Relaxed crystal structures

RbMnCl3 (Pnma), relaxed in r2SCAN+U+rVV10:
{"group": "Pnma", "cell": {"a": 7.101, "b": 10.074, "c": 7.123}, "sites": [["Rb", "4c", 0.0088, 0.25, 0.9989], ["Mn", "4b", 0, 0, 0.5], ["Cl", "4c", 0.5003, 0.25, 0.0263], ["Cl", "8d", 0.2665, 0.0133, 0.7336]]}

MnCl3 (C2/c), relaxed in r2SCAN+U+rVV10:
{"group": "C2/c", "cell": {"a": 11.512, "b": 6.178, "c": 6.395, "beta": 130.76}, "sites": [["Mn", "4c", 0.25, 0.25, 0], ["Cl", "4e", 0, 0.5995, 0.25], ["Cl", "8f", 0.8284, 0.0883, 0.8996]]}

MnCl2 (Pnma), relaxed in r2SCAN+U+rVV10:
{"group": "Pbnm", "cell": {"a": 5.838, "b": 12.504, "c": 3.718}, "sites": [["Mn", "4c", -0.0044, 0.8706, 0.25], ["Cl", "4c", 0.7598, 0.2058, 0.25], ["Cl", "4c", 0.2354, 0.0431, 0.25]]}
